Relaxed structures from a DFT study of SH on P's site in free-standing monolayer phosphorene

They can include metastable forms and reference structures, such as a clean host or a free molecule. Learned potentials proposed many of the starting structures, and made any amorphous part.

A slab (HP143S, charge -1, net moment 1 μB), relaxed in r2SCAN+rVV10:
145
Lattice="19.7268 0 0 0 27.5215 0 0 0 18" pbc="T T F"
P 0 26.813 7.345
P 1.742 25.507 7.765
P 17.984 25.507 7.765
P 1.66 21.023 7.933
P 18.067 21.023 7.933
P 0 22.478 7.895
P 3.3 22.498 7.933
P 16.426 22.498 7.934
P 6.577 13.337 8.05
P 13.149 13.337 8.05
P 1.647 16.45 8.012
P 4.936 16.452 8.017
P 8.221 16.455 8.02
P 11.505 16.455 8.02
P 14.79 16.452 8.017
P 18.08 16.45 8.012
P 0 17.916 7.99
P 3.292 17.918 7.995
P 6.578 17.923 8.005
P 9.863 17.925 8.004
P 13.149 17.923 8.005
P 16.435 17.918 7.996
P 4.943 21.036 7.97
P 14.783 21.037 7.97
P 8.22 21.055 7.977
P 11.507 21.055 7.976
P 6.574 22.522 7.958
P 9.863 22.523 7.971
P 13.153 22.522 7.959
P 4.928 25.71 7.97
P 8.218 25.678 7.989
P 11.508 25.678 7.989
P 14.798 25.711 7.97
P 3.234 27.128 7.956
P 9.863 27.144 8.034
P 16.492 27.128 7.956
P 6.582 27.161 8.029
P 13.144 27.161 8.03
P 4.92 2.697 8.113
P 8.213 2.704 8.112
P 11.513 2.704 8.112
P 14.806 2.697 8.112
P 3.27 4.15 8.144
P 6.564 4.169 8.119
P 9.863 4.168 8.118
P 13.162 4.169 8.119
P 16.457 4.151 8.144
P 1.644 7.289 8.12
P 4.932 7.287 8.1
P 8.218 7.278 8.102
P 11.508 7.278 8.102
P 14.794 7.287 8.1
P 18.083 7.289 8.12
P 9.863 8.745 8.092
P 0 8.757 8.102
P 3.288 8.756 8.097
P 6.579 8.753 8.088
P 13.147 8.753 8.088
P 16.439 8.756 8.097
P 1.645 11.869 8.067
P 4.933 11.869 8.065
P 8.221 11.868 8.063
P 11.506 11.868 8.063
P 14.793 11.869 8.065
P 18.082 11.869 8.067
P 0 13.336 8.05
P 3.289 13.337 8.05
P 9.863 13.337 8.05
P 16.438 13.337 8.05
P 1.598 2.705 8.2
P 18.128 2.705 8.199
P 0 4.217 8.154
H 0 0.027 8.563
P 1.609 24.836 9.901
P 18.117 24.836 9.901
P 1.643 20.241 10.044
P 18.084 20.241 10.044
P 0 23.34 9.964
P 3.265 23.371 10.013
P 6.56 23.357 10.049
P 13.167 23.358 10.05
P 16.462 23.371 10.014
P 4.916 24.828 10.043
P 14.811 24.828 10.043
P 3.211 0.388 10.116
P 16.515 0.389 10.116
P 0 14.185 10.136
P 3.288 14.184 10.137
P 6.577 14.183 10.138
P 9.863 14.181 10.139
P 13.149 14.183 10.138
P 16.438 14.184 10.137
P 1.644 15.653 10.118
P 4.933 15.651 10.122
P 8.221 15.651 10.124
P 11.506 15.651 10.125
P 14.793 15.651 10.122
P 18.082 15.653 10.118
P 0 18.772 10.071
P 3.286 18.772 10.079
P 6.578 18.768 10.093
P 9.863 18.775 10.091
P 13.148 18.768 10.093
P 16.441 18.772 10.079
P 4.934 20.237 10.073
P 8.218 20.241 10.079
P 11.508 20.241 10.079
P 14.793 20.237 10.073
P 9.863 23.353 10.064
P 8.213 24.817 10.069
P 11.513 24.817 10.069
P 6.57 0.366 10.152
P 9.863 0.391 10.157
P 13.156 0.367 10.152
P 4.903 1.813 10.184
P 14.824 1.813 10.183
P 8.209 1.854 10.197
P 11.517 1.854 10.197
P 0 5.039 10.243
P 3.294 5.02 10.233
P 6.57 4.996 10.213
P 9.863 4.996 10.211
P 13.156 4.996 10.213
P 16.432 5.02 10.233
P 1.657 6.496 10.23
P 4.938 6.48 10.202
P 8.217 6.463 10.204
P 11.509 6.464 10.204
P 14.788 6.48 10.201
P 18.069 6.496 10.23
P 0 9.602 10.189
P 3.291 9.6 10.186
P 6.577 9.593 10.178
P 9.863 9.591 10.181
P 13.15 9.593 10.178
P 16.436 9.6 10.185
P 1.646 11.068 10.172
P 4.936 11.066 10.169
P 8.221 11.06 10.167
P 11.506 11.06 10.167
P 14.79 11.066 10.169
P 18.081 11.068 10.172
P 1.734 2.04 10.348
P 17.993 2.041 10.347
S 0 0.788 10.655

A slab (HP143S, charge -1, net moment 1 μB), relaxed in HSE06:
145
Lattice="19.7035 0 0 0 27.4992 0 0 0 18" pbc="T T F"
P 3.288 8.743 7.546
P 13.163 8.741 7.549
P 6.601 8.78 7.519
P 9.882 8.756 7.536
P 1.644 11.88 7.496
P 4.929 11.886 7.487
P 8.218 11.891 7.486
P 11.502 11.887 7.49
P 14.786 11.881 7.496
P 18.067 11.878 7.5
P 0.002 13.351 7.508
P 3.283 13.355 7.503
P 6.571 13.358 7.5
P 9.86 13.361 7.5
P 13.146 13.356 7.503
P 16.427 13.352 7.506
P 18.077 7.242 7.645
P 1.653 7.26 7.623
P 4.962 7.304 7.572
P 8.233 7.296 7.572
P 11.517 7.278 7.591
P 14.794 7.257 7.618
P 0.005 8.723 7.566
P 16.441 8.718 7.569
P 1.634 16.485 7.583
P 4.914 16.481 7.581
P 8.197 16.471 7.575
P 11.48 16.466 7.57
P 14.772 16.475 7.571
P 18.06 16.482 7.577
P 6.559 17.944 7.629
P 9.839 17.937 7.617
P 13.121 17.935 7.614
P 16.413 17.946 7.618
P 3.275 17.953 7.635
P 19.697 17.955 7.632
P 13.168 4.143 7.747
P 6.593 4.164 7.746
P 9.878 4.154 7.721
P 11.461 21.039 7.73
P 14.738 20.996 7.706
P 4.948 2.71 7.84
P 8.231 2.695 7.794
P 11.517 2.685 7.786
P 14.804 2.671 7.829
P 16.458 4.129 7.794
P 3.332 4.214 7.754
P 1.624 21.081 7.785
P 4.906 21.053 7.766
P 8.177 21.058 7.751
P 18.063 21.063 7.757
P 6.539 22.527 7.825
P 9.826 22.513 7.797
P 13.115 22.49 7.77
P 16.373 22.481 7.779
P -0.001 4.107 7.884
P 3.276 22.535 7.864
P 19.688 22.554 7.884
P 8.178 25.602 7.898
P 11.483 25.592 7.875
P 14.788 25.601 7.944
P 6.539 27.075 7.932
P 9.836 27.057 7.872
P 13.134 27.051 7.897
P 18.076 2.62 8.045
P 1.712 2.729 8.013
P 18.029 25.516 7.992
P 4.851 25.664 8.021
P 16.443 27.044 8.007
P 1.622 25.599 8.101
P 3.21 27.125 8.115
P 19.635 26.986 8.464
P 0.011 9.609 9.615
P 3.298 9.612 9.601
P 6.587 9.623 9.584
P 9.866 9.62 9.594
P 13.147 9.614 9.603
P 16.429 9.609 9.616
P 1.653 11.075 9.58
P 4.937 11.08 9.569
P 8.226 11.089 9.569
P 11.508 11.083 9.573
P 14.79 11.077 9.58
P 18.071 11.073 9.585
P 3.281 14.134 9.596
P 6.564 14.133 9.593
P 9.851 14.132 9.594
P 13.137 14.138 9.594
P 16.419 14.138 9.596
P 19.701 14.137 9.598
P 1.639 15.602 9.635
P 4.922 15.599 9.633
P 8.207 15.597 9.63
P 11.491 15.6 9.628
P 14.777 15.605 9.628
P 18.06 15.605 9.632
P 11.515 6.537 9.698
P 14.787 6.533 9.729
P 1.675 6.564 9.742
P 4.983 6.607 9.686
P 8.245 6.559 9.682
P 3.27 18.685 9.744
P 6.557 18.676 9.737
P 9.835 18.679 9.723
P 13.113 18.669 9.72
P 16.403 18.683 9.724
P 19.687 18.69 9.742
P 3.357 5.143 9.782
P 6.597 5.11 9.771
P 9.871 5.08 9.753
P 13.148 5.065 9.781
P 16.424 5.06 9.821
P 18.064 6.538 9.766
P 4.918 20.145 9.805
P 8.195 20.147 9.79
P 11.476 20.143 9.776
P 14.75 20.139 9.764
P 1.629 20.153 9.814
P 18.041 20.155 9.796
P 9.863 0.446 9.923
P 13.116 0.44 9.942
P 8.25 1.932 9.894
P 11.494 1.912 9.882
P 14.759 1.894 9.924
P 0.027 5.094 9.873
P 13.102 23.236 9.88
P 16.355 23.162 9.891
P 6.558 23.272 9.934
P 9.832 23.267 9.9
P 11.481 24.724 9.931
P 6.616 0.472 9.969
P 5.011 1.957 9.957
P 3.287 23.222 9.985
P 19.666 23.233 10.009
P 4.905 24.725 10.048
P 8.198 24.742 9.956
P 14.757 24.678 9.978
P 17.967 24.655 10.04
P 16.401 0.449 10.067
P 17.981 1.968 10.145
P 1.635 24.693 10.121
P 3.316 0.58 10.152
P 1.965 2.318 10.17
H 0.775 1.553 10.305
S 19.482 27.108 10.514

A slab (HP143S, charge -2), relaxed in r2SCAN+rVV10:
145
Lattice="19.7268 0 0 0 27.5215 0 0 0 18" pbc="T T F"
P 1.637 11.876 7.324
P 4.923 11.884 7.314
P 8.217 11.89 7.309
P 11.507 11.887 7.314
P 14.799 11.878 7.317
P 18.082 11.873 7.324
P 16.443 13.35 7.316
P 19.722 13.349 7.32
P 3.277 13.353 7.313
P 6.568 13.357 7.306
P 9.863 13.36 7.305
P 13.156 13.353 7.309
P 8.22 16.475 7.35
P 4.94 7.293 7.44
P 8.217 7.299 7.434
P 11.507 7.3 7.436
P 3.271 8.736 7.406
P 16.442 8.72 7.413
P 19.715 8.719 7.42
P 6.577 8.774 7.377
P 9.863 8.766 7.386
P 13.147 8.775 7.39
P 1.637 16.502 7.371
P 4.925 16.492 7.358
P 11.51 16.476 7.35
P 14.804 16.492 7.358
P 18.09 16.502 7.37
P 9.865 17.946 7.391
P 0 17.979 7.425
P 3.284 17.969 7.413
P 6.58 17.952 7.399
P 13.15 17.952 7.397
P 16.444 17.969 7.409
P 18.078 7.238 7.496
P 1.636 7.253 7.485
P 14.776 7.276 7.456
P 4.945 21.034 7.543
P 14.791 21.045 7.534
P 8.221 21.075 7.547
P 11.511 21.074 7.541
P 6.562 4.142 7.639
P 9.854 4.157 7.594
P 13.149 4.164 7.607
P 16.412 4.255 7.582
P 1.627 21.12 7.614
P 18.11 21.122 7.61
P 6.567 22.527 7.624
P 9.866 22.539 7.614
P 13.162 22.532 7.61
P 16.423 22.542 7.644
P 8.215 2.689 7.685
P 11.504 2.699 7.656
P 14.811 2.73 7.674
P 3.283 4.151 7.675
P 3.317 22.535 7.673
P 11.526 25.632 7.737
P 9.864 27.087 7.745
P 4.924 2.677 7.761
P 18.023 2.704 7.848
P 19.712 4.118 7.751
P 0.007 22.616 7.781
P 8.203 25.631 7.755
P 14.855 25.661 7.841
P 6.551 27.092 7.825
P 13.181 27.094 7.767
P 1.648 2.674 7.948
P 4.87 25.671 7.907
P 18.11 25.63 8.03
P 3.221 27.111 8.042
P 16.496 27.116 7.982
P 1.627 25.602 8.063
P 0.004 27.061 8.657
P 6.576 9.642 9.445
P 1.638 11.089 9.428
P 4.926 11.099 9.417
P 8.216 11.11 9.412
P 11.502 11.114 9.419
P 14.795 11.095 9.422
P 18.077 11.085 9.429
P 3.284 14.16 9.409
P 6.572 14.158 9.402
P 9.863 14.153 9.402
P 13.155 14.158 9.404
P 16.44 14.159 9.412
P 19.725 14.16 9.416
P 1.641 15.626 9.439
P 4.929 15.625 9.429
P 8.22 15.62 9.422
P 11.507 15.62 9.423
P 14.797 15.626 9.43
P 18.082 15.626 9.439
P 3.286 9.629 9.466
P 9.86 9.646 9.451
P 13.141 9.641 9.455
P 16.431 9.621 9.471
P 19.722 9.621 9.476
P 3.29 18.691 9.539
P 6.586 18.672 9.522
P 9.867 18.683 9.511
P 13.148 18.681 9.518
P 16.438 18.696 9.534
P 9.861 5.1 9.63
P 13.139 5.096 9.649
P 18.056 6.543 9.632
P 1.644 6.561 9.621
P 4.954 6.597 9.567
P 8.224 6.568 9.557
P 11.502 6.563 9.557
P 14.781 6.563 9.58
P 0 18.703 9.554
P 4.948 20.142 9.597
P 8.224 20.144 9.589
P 11.507 20.149 9.585
P 1.652 20.162 9.642
P 14.786 20.151 9.59
P 18.077 20.165 9.639
P 3.323 5.134 9.689
P 6.58 5.112 9.662
P 16.407 5.069 9.661
P 9.873 23.273 9.734
P 13.145 23.259 9.74
P 9.882 0.444 9.81
P 13.157 0.487 9.808
P 8.256 1.921 9.796
P 11.502 1.924 9.761
P 14.785 1.962 9.798
P 19.719 5.091 9.759
P 3.328 23.163 9.808
P 6.592 23.246 9.757
P 16.404 23.196 9.775
P 8.222 24.728 9.805
P 11.515 24.738 9.792
P 6.626 0.454 9.877
P 5.009 1.931 9.888
P 18.043 2.083 9.916
P 19.724 23.232 9.939
P 4.93 24.676 9.918
P 14.798 24.706 9.87
P 16.468 0.587 9.998
P 18.032 24.686 10.047
P 3.321 0.538 10.092
P 1.92 2.243 10.117
P 1.695 24.678 10.078
H 0.73 1.486 10.285
S 0.021 26.803 10.695

A slab (HP143S, charge -2), relaxed in r2SCAN+rVV10:
145
Lattice="19.7268 0 0 0 27.5215 0 0 0 18" pbc="T T F"
P 4.93 2.843 7.107
P 1.728 2.889 7.058
P 3.356 4.403 7.12
P 6.525 27.094 7.123
P 8.247 2.762 7.159
P 6.619 4.248 7.178
P 9.92 4.203 7.225
P 4.977 7.333 7.229
P 8.254 7.338 7.238
P 8.208 16.448 7.235
P 11.501 16.449 7.238
P 1.631 16.454 7.241
P 4.917 16.45 7.236
P 14.792 16.454 7.244
P 18.076 16.456 7.244
P 3.274 17.923 7.228
P 6.562 17.917 7.222
P 9.853 17.916 7.223
P 13.143 17.92 7.228
P 16.432 17.926 7.234
P 19.716 17.927 7.234
P 1.615 21.047 7.217
P 4.894 21.042 7.208
P 8.181 21.027 7.2
P 11.476 21.023 7.205
P 14.769 21.028 7.218
P 18.057 21.052 7.226
P 3.256 22.518 7.209
P 6.542 22.504 7.187
P 9.829 22.49 7.184
P 13.12 22.494 7.195
P 16.401 22.511 7.229
P 19.701 22.522 7.215
P 1.594 25.65 7.222
P 4.867 25.642 7.162
P 8.171 25.625 7.16
P 11.469 25.61 7.189
P 18.001 25.615 7.199
P 3.226 27.127 7.193
P 9.827 27.083 7.164
P 13.105 27.082 7.248
P 11.551 2.721 7.255
P 13.238 4.146 7.317
P 19.686 4.187 7.305
P 1.667 7.287 7.273
P 11.546 7.307 7.269
P 14.835 7.272 7.298
P 18.105 7.255 7.307
P 0.009 8.74 7.286
P 16.477 8.738 7.304
P 3.305 8.773 7.255
P 6.614 8.815 7.257
P 9.91 8.787 7.267
P 13.201 8.757 7.284
P 1.65 11.866 7.259
P 4.941 11.876 7.253
P 8.236 11.884 7.26
P 11.526 11.88 7.264
P 14.812 11.871 7.272
P 18.094 11.864 7.269
P 0.007 13.336 7.264
P 3.29 13.339 7.257
P 6.585 13.347 7.254
P 13.171 13.345 7.264
P 16.455 13.337 7.269
P 9.881 13.351 7.257
P 14.771 25.646 7.251
P 16.408 27.126 7.324
P 14.838 2.628 7.419
P 19.658 27.092 7.401
P 16.578 3.977 7.489
P 18.254 2.566 7.766
H 19.586 27.229 8.825
P 1.548 1.999 9.033
P 9.793 0.402 9.243
P 6.501 0.467 9.177
P 3.168 0.572 9.209
P 4.877 1.938 9.17
P 8.176 1.883 9.217
P 13.042 0.339 9.347
P 11.448 1.842 9.318
P 3.34 5.009 9.278
P 6.61 5.023 9.285
P 9.888 5.011 9.317
P 4.972 6.494 9.308
P 8.252 6.486 9.313
P 4.947 11.062 9.345
P 3.287 14.171 9.345
P 6.575 14.174 9.341
P 9.867 14.179 9.343
P 13.156 14.179 9.349
P 1.643 15.642 9.337
P 4.928 15.642 9.332
P 8.218 15.644 9.331
P 11.51 15.648 9.334
P 14.799 15.648 9.34
P 18.086 15.645 9.341
P 3.268 18.762 9.312
P 6.552 18.754 9.305
P 9.84 18.752 9.306
P 13.129 18.751 9.313
P 16.422 18.761 9.32
P 19.709 18.764 9.32
P 1.625 20.233 9.31
P 4.912 20.229 9.302
P 8.196 20.222 9.295
P 11.483 20.219 9.301
P 14.77 20.223 9.313
P 18.064 20.233 9.318
P 9.809 23.329 9.264
P 13.104 23.318 9.281
P 16.392 23.313 9.324
P 3.262 23.352 9.295
P 6.53 23.354 9.265
P 19.695 23.355 9.297
P 1.616 24.829 9.294
P 4.895 24.833 9.257
P 8.177 24.811 9.252
P 11.458 24.783 9.274
P 14.744 24.785 9.326
P 18.029 24.8 9.277
P 0.082 4.992 9.399
P 13.185 5.002 9.388
P 18.134 6.444 9.409
P 1.705 6.489 9.371
P 11.538 6.469 9.351
P 14.839 6.465 9.393
P 0.021 9.575 9.375
P 3.312 9.582 9.352
P 6.605 9.606 9.353
P 9.888 9.603 9.358
P 13.177 9.591 9.37
P 16.46 9.583 9.388
P 1.662 11.046 9.353
P 18.106 11.048 9.366
P 8.248 11.078 9.354
P 11.536 11.065 9.355
P 14.82 11.058 9.367
P 0.001 14.172 9.352
P 16.443 14.176 9.355
P 16.343 0.316 9.482
P 14.7 1.76 9.468
P 16.475 4.989 9.493
P 17.829 1.888 10.074
S 19.256 0.811 10.942

A slab (HP143S, charge -2), relaxed in r2SCAN+rVV10:
145
Lattice="19.7268 0 0 0 27.5215 0 0 0 18" pbc="T T F"
P 0.005 26.836 7.347
P 1.749 25.52 7.727
P 17.988 25.52 7.726
P 1.652 16.463 7.935
P 4.942 16.465 7.941
P 8.226 16.468 7.944
P 11.51 16.468 7.944
P 14.794 16.465 7.941
P 18.084 16.463 7.935
P 0.005 17.929 7.922
P 3.297 17.93 7.927
P 6.583 17.936 7.937
P 9.868 17.937 7.935
P 13.153 17.936 7.937
P 16.439 17.93 7.927
P 1.665 21.036 7.882
P 4.951 21.049 7.92
P 14.785 21.048 7.919
P 18.071 21.035 7.882
P 8.224 21.069 7.928
P 11.511 21.069 7.927
P 0.005 22.49 7.851
P 3.307 22.508 7.893
P 6.579 22.535 7.917
P 9.868 22.536 7.93
P 13.157 22.535 7.916
P 16.429 22.508 7.892
P 4.935 25.717 7.937
P 14.801 25.718 7.936
P 3.245 27.134 7.917
P 16.492 27.134 7.916
P 4.938 7.294 8.035
P 8.223 7.285 8.037
P 11.513 7.285 8.037
P 14.798 7.294 8.035
P 0.005 8.762 8.028
P 3.293 8.76 8.024
P 6.585 8.759 8.014
P 9.868 8.75 8.02
P 13.151 8.759 8.014
P 16.443 8.761 8.024
P 1.649 11.877 7.984
P 4.938 11.878 7.982
P 8.226 11.877 7.981
P 11.51 11.877 7.981
P 14.797 11.878 7.982
P 18.086 11.878 7.984
P 0.005 13.344 7.967
P 3.294 13.345 7.967
P 6.583 13.345 7.967
P 9.868 13.346 7.967
P 13.153 13.346 7.967
P 16.442 13.345 7.967
P 8.222 25.687 7.957
P 11.514 25.686 7.956
P 9.868 27.149 7.999
P 6.588 27.17 7.996
P 13.148 27.17 7.995
P 4.928 2.705 8.071
P 8.217 2.712 8.07
P 11.519 2.712 8.069
P 14.808 2.706 8.07
P 0.005 4.224 8.108
P 3.276 4.155 8.095
P 6.57 4.178 8.071
P 9.868 4.172 8.068
P 13.166 4.178 8.07
P 16.46 4.155 8.094
P 1.648 7.295 8.056
P 18.087 7.295 8.055
P 1.603 2.712 8.167
P 18.133 2.713 8.166
H 0.005 0.01 8.589
P 0.005 23.347 9.925
P 1.617 24.841 9.864
P 18.119 24.841 9.863
P 1.649 15.658 10.045
P 4.938 15.657 10.05
P 18.087 15.658 10.045
P 0.005 18.773 10.014
P 3.291 18.774 10.022
P 6.584 18.769 10.038
P 9.868 18.777 10.035
P 13.152 18.769 10.038
P 16.445 18.774 10.022
P 1.648 20.242 9.995
P 4.94 20.237 10.025
P 8.223 20.242 10.032
P 11.513 20.242 10.032
P 14.797 20.237 10.025
P 18.089 20.242 9.995
P 3.271 23.376 9.982
P 6.566 23.361 10.019
P 9.868 23.359 10.033
P 13.171 23.361 10.018
P 16.465 23.376 9.981
P 4.922 24.832 10.018
P 8.218 24.822 10.042
P 11.519 24.822 10.042
P 14.814 24.832 10.017
P 3.217 0.408 10.088
P 6.576 0.378 10.123
P 9.868 0.406 10.127
P 13.16 0.379 10.122
P 16.518 0.408 10.087
P 4.945 6.499 10.148
P 14.791 6.499 10.147
P 0.005 9.615 10.118
P 3.296 9.615 10.116
P 6.581 9.606 10.109
P 9.868 9.606 10.113
P 13.154 9.606 10.109
P 16.44 9.615 10.116
P 1.65 11.081 10.098
P 4.942 11.079 10.095
P 8.225 11.073 10.094
P 11.511 11.073 10.094
P 14.794 11.079 10.095
P 18.085 11.081 10.098
P 0.005 14.192 10.06
P 3.293 14.191 10.062
P 6.582 14.189 10.063
P 9.868 14.188 10.065
P 13.154 14.189 10.063
P 16.443 14.191 10.062
P 8.226 15.656 10.054
P 11.51 15.656 10.054
P 14.798 15.657 10.05
P 4.91 1.827 10.154
P 14.826 1.827 10.152
P 8.214 1.867 10.165
P 11.523 1.867 10.164
P 3.301 5.039 10.185
P 6.575 5.014 10.168
P 9.868 5.015 10.164
P 13.16 5.014 10.167
P 16.435 5.04 10.184
P 0.004 5.058 10.196
P 1.662 6.513 10.176
P 8.222 6.48 10.151
P 11.514 6.48 10.151
P 18.073 6.513 10.176
P 1.747 2.063 10.323
P 17.988 2.063 10.322
S 0.004 0.825 10.653

A slab (HP143S, charge -2, net moment 2 μB), relaxed in r2SCAN+rVV10:
145
Lattice="19.7268 0 0 0 27.5215 0 0 0 18" pbc="T T F"
P 1.65 11.874 7.545
P 4.939 11.88 7.534
P 8.231 11.885 7.53
P 11.516 11.881 7.534
P 14.802 11.876 7.542
P 18.089 11.873 7.549
P 0.005 13.343 7.537
P 3.292 13.347 7.532
P 13.16 13.349 7.528
P 16.447 13.345 7.535
P 6.583 13.351 7.525
P 9.873 13.354 7.524
P 11.495 16.458 7.547
P 14.789 16.468 7.549
P 4.972 7.317 7.622
P 8.245 7.309 7.619
P 11.529 7.292 7.638
P 0.007 8.735 7.623
P 16.459 8.73 7.625
P 3.296 8.753 7.601
P 6.612 8.793 7.571
P 9.893 8.768 7.588
P 13.175 8.754 7.602
P 1.641 16.477 7.562
P 4.926 16.473 7.558
P 8.212 16.462 7.55
P 18.083 16.475 7.557
P 3.285 17.946 7.594
P 6.573 17.937 7.586
P 9.854 17.931 7.575
P 13.136 17.929 7.574
P 16.434 17.94 7.579
P 19.724 17.948 7.593
P 14.755 21.004 7.643
P 9.888 4.172 7.742
P 1.657 7.272 7.674
P 14.809 7.27 7.667
P 18.098 7.255 7.696
P 11.477 21.046 7.666
P 1.633 21.086 7.718
P 4.921 21.057 7.698
P 8.193 21.064 7.684
P 18.085 21.071 7.695
P 9.842 22.522 7.726
P 13.131 22.498 7.702
P 16.394 22.491 7.715
P 8.242 2.71 7.798
P 11.529 2.703 7.789
P 14.817 2.691 7.837
P 16.474 4.146 7.821
P 3.336 4.221 7.782
P 6.602 4.178 7.768
P 13.18 4.163 7.769
P 3.288 22.54 7.79
P 6.553 22.534 7.75
P 19.717 22.559 7.812
P 8.193 25.632 7.828
P 11.498 25.623 7.809
P 9.85 27.09 7.822
P 4.958 2.722 7.85
P 0.003 4.118 7.921
P 14.806 25.636 7.88
P 18.051 25.557 7.927
P 6.555 27.109 7.885
P 13.149 27.086 7.851
P 1.712 2.733 8.042
P 1.631 25.634 8.035
P 4.864 25.696 7.954
P 16.46 27.082 7.967
P 18.099 2.633 8.062
P 3.222 27.157 8.071
P 19.668 27.023 8.417
P 4.948 11.092 9.643
P 8.239 11.102 9.644
P 11.521 11.097 9.647
P 0.001 14.163 9.633
P 3.29 14.16 9.632
P 6.578 14.157 9.631
P 9.865 14.156 9.631
P 13.152 14.163 9.63
P 16.439 14.164 9.632
P 1.646 15.626 9.646
P 4.934 15.624 9.645
P 8.221 15.622 9.643
P 11.504 15.625 9.641
P 14.794 15.63 9.639
P 18.083 15.629 9.642
P 4.994 6.605 9.749
P 8.256 6.558 9.748
P 0.013 9.621 9.689
P 3.307 9.624 9.676
P 6.599 9.634 9.661
P 9.878 9.632 9.672
P 13.16 9.627 9.678
P 16.447 9.621 9.691
P 1.658 11.086 9.653
P 14.805 11.09 9.652
P 18.093 11.085 9.657
P 3.282 18.702 9.715
P 6.572 18.693 9.71
P 9.849 18.696 9.698
P 13.129 18.686 9.694
P 16.423 18.701 9.695
P 19.715 18.708 9.711
P 11.491 20.16 9.739
P 14.768 20.155 9.724
P 3.366 5.141 9.831
P 6.609 5.106 9.823
P 9.882 5.078 9.805
P 13.161 5.063 9.832
P 11.526 6.537 9.763
P 14.801 6.534 9.793
P 18.084 6.539 9.829
P 1.681 6.562 9.805
P 1.637 20.17 9.77
P 4.931 20.161 9.762
P 8.209 20.164 9.752
P 18.065 20.17 9.754
P 16.376 23.181 9.838
P 9.847 23.281 9.848
P 13.119 23.254 9.829
P 9.876 0.426 9.908
P 13.129 0.421 9.927
P 8.264 1.912 9.907
P 11.505 1.895 9.893
P 14.768 1.88 9.937
P 0.028 5.092 9.927
P 16.441 5.06 9.871
P 3.3 23.235 9.924
P 19.695 23.247 9.948
P 6.572 23.285 9.879
P 11.496 24.738 9.879
P 14.775 24.696 9.924
P 8.212 24.755 9.902
P 6.631 0.448 9.955
P 5.027 1.933 9.975
P 4.918 24.738 9.992
P 17.994 24.668 9.979
P 16.414 0.438 10.056
P 3.33 0.553 10.144
P 1.646 24.705 10.058
P 17.997 1.954 10.159
P 1.98 2.294 10.204
H 0.797 1.513 10.331
S 19.518 27.122 10.476

A slab (HP143S, charge -2), relaxed in HSE06:
145
Lattice="19.7035 0 0 0 27.4992 0 0 0 18" pbc="T T F"
P 8.206 11.887 7.347
P 4.932 7.301 7.428
P 8.206 7.307 7.424
P 11.491 7.307 7.428
P 14.756 7.282 7.447
P 3.265 8.743 7.41
P 16.421 8.726 7.419
P 19.689 8.723 7.424
P 6.567 8.78 7.385
P 9.85 8.774 7.394
P 13.13 8.779 7.398
P 1.635 11.873 7.36
P 4.917 11.882 7.351
P 11.492 11.883 7.351
P 14.779 11.874 7.355
P 18.059 11.87 7.361
P 3.272 13.348 7.358
P 13.139 13.348 7.354
P 16.422 13.344 7.36
P 19.698 13.344 7.363
P 6.559 13.353 7.351
P 9.851 13.355 7.351
P 1.635 16.483 7.413
P 4.918 16.472 7.403
P 8.21 16.454 7.395
P 11.495 16.455 7.395
P 14.785 16.471 7.401
P 18.068 16.482 7.412
P 3.28 17.948 7.449
P 6.572 17.929 7.435
P 9.852 17.923 7.428
P 13.134 17.93 7.432
P 16.423 17.948 7.444
P 16.393 4.263 7.544
P 18.054 7.243 7.486
P 1.633 7.259 7.472
P -0.001 17.959 7.46
P 11.497 21.043 7.548
P 14.774 21.016 7.541
P 8.204 2.693 7.637
P 11.49 2.705 7.608
P 14.793 2.737 7.624
P 6.552 4.146 7.599
P 3.277 4.155 7.632
P 9.841 4.162 7.556
P 13.132 4.171 7.569
P 4.937 21.003 7.551
P 8.211 21.042 7.555
P 1.622 21.093 7.618
P 18.091 21.097 7.614
P 6.559 22.495 7.616
P 9.854 22.507 7.605
P 13.145 22.501 7.601
P 16.403 22.512 7.633
P 4.917 2.681 7.71
P 19.685 4.122 7.702
P 3.313 22.504 7.66
P 8.192 25.602 7.722
P 11.513 25.605 7.703
P 9.851 27.057 7.701
P 13.167 27.064 7.723
P 17.994 2.711 7.797
P 0.007 22.593 7.775
P 14.84 25.632 7.807
P 6.54 27.06 7.782
P 1.645 2.678 7.89
P 4.862 25.638 7.874
P 16.48 27.089 7.937
P 1.622 25.564 8.04
P 18.09 25.599 8.002
P 3.212 27.078 7.995
P 0.007 27.022 8.621
P 1.635 11.071 9.444
P 4.918 11.082 9.434
P 8.205 11.093 9.431
P 11.487 11.095 9.438
P 14.777 11.077 9.441
P 18.055 11.067 9.446
P 3.279 14.147 9.443
P 6.562 14.146 9.437
P 9.851 14.14 9.438
P 13.138 14.145 9.439
P 16.42 14.147 9.445
P 19.701 14.148 9.448
P 4.945 6.584 9.536
P 8.212 6.555 9.527
P 11.486 6.55 9.529
P 3.281 9.611 9.467
P 6.566 9.624 9.45
P 9.847 9.628 9.457
P 13.124 9.623 9.462
P 16.411 9.602 9.474
P 19.698 9.602 9.477
P 1.638 15.615 9.471
P 4.922 15.613 9.463
P 8.209 15.607 9.459
P 11.493 15.607 9.459
P 14.779 15.613 9.463
P 18.06 15.615 9.471
P 6.577 18.664 9.54
P 9.855 18.673 9.53
P 13.133 18.673 9.536
P 3.315 5.12 9.643
P 6.569 5.1 9.618
P 9.847 5.088 9.588
P 13.122 5.084 9.607
P 16.384 5.055 9.618
P 1.639 6.547 9.587
P 18.033 6.527 9.602
P 14.762 6.552 9.552
P -0.001 18.697 9.57
P 3.285 18.684 9.556
P 16.418 18.689 9.55
P 4.941 20.135 9.602
P 8.214 20.135 9.596
P 11.494 20.14 9.59
P 14.768 20.145 9.594
P 1.649 20.157 9.644
P 18.055 20.16 9.64
P 9.87 0.447 9.75
P 13.142 0.489 9.748
P 8.245 1.92 9.733
P 11.489 1.924 9.698
P 14.767 1.964 9.732
P 19.694 5.075 9.708
P 6.585 23.23 9.729
P 13.129 23.246 9.711
P 16.383 23.18 9.748
P 9.861 23.259 9.706
P 6.616 0.456 9.818
P 4.999 1.93 9.822
P 3.322 23.143 9.78
P 8.212 24.712 9.766
P 11.501 24.724 9.752
P 14.781 24.69 9.831
P 16.448 0.592 9.937
P 18.015 2.091 9.861
P 19.698 23.221 9.92
P 4.921 24.656 9.879
P 3.314 0.538 10.026
P 1.912 2.237 10.049
P 18.009 24.674 10.017
P 1.693 24.663 10.054
H 0.72 1.481 10.212
S 0.022 26.761 10.653
